Relaxed point defects in Ca4PtGa3 (Amm2)

Each is one defect in a periodic cell, named by the atoms that it adds and removes. Nearby atoms may have rearranged, and its site needn't be the most stable one. Unless it was free, the lattice is the bulk crystal's, which may come from another functional.

One Ca vacancy (Ca23Ga18Pt6), relaxed in r2SCAN:
47
Lattice="0 0 11.0318 8.5427 6.4858 -5.5159 -17.0854 0 -22.0636" pbc="T T T"
Ca -10.467 4.406 -23.589
Ca -17 0 -20.644
Ca -8.452 4.37 -20.276
Ca -10.649 2.136 -18.057
Ga -6.4 5.22 -17.573
Pt -17.037 0 -17.242
Pt -8.642 4.229 -17.184
Ga -14.958 0 -15.856
Ga -10.723 4.265 -15.758
Ca -8.602 2.167 -14.95
Ca -12.915 2.136 -14.824
Ca -10.503 0 -12.545
Ca -6.524 4.288 -12.479
Ca -2.106 4.35 -12.541
Ga -14.943 1.266 -12.057
Ga -12.736 2.442 -11.69
Pt -8.557 2.166 -11.627
Ga -6.435 2.14 -10.25
Ga -10.682 2.174 -10.271
Ca -12.913 0 -9.631
Ca -0.059 4.318 -9.434
Ca -8.564 0 -9.344
Ca -4.373 4.35 -9.308
Ca -6.529 2.102 -6.975
Ca -1.924 2.08 -7.042
Ga -12.866 0 -6.325
Ga -4.193 4.044 -6.174
Pt -0.014 4.32 -6.111
Pt -8.576 0 -6.027
Ga -10.777 0 -4.767
Ga -2.139 4.311 -4.755
Ga -6.405 0 -4.731
Ga 2.107 4.346 -4.734
Ca -4.199 2.047 -3.816
Ca 0.091 2.116 -3.729
Ca -6.543 0 -1.504
Ca 2.014 4.384 -1.459
Ca -2.001 0 -1.44
Ga -4.307 2.155 -0.682
Pt -0.099 2.257 -0.636
Ga -2.18 2.22 0.79
Ca -4.264 0 1.645
Ca 4.343 4.439 1.699
Ca 2.019 2.198 4.069
Ga -4.227 0 4.814
Ga 4.236 4.331 4.834
Ga -2.011 0 6.326
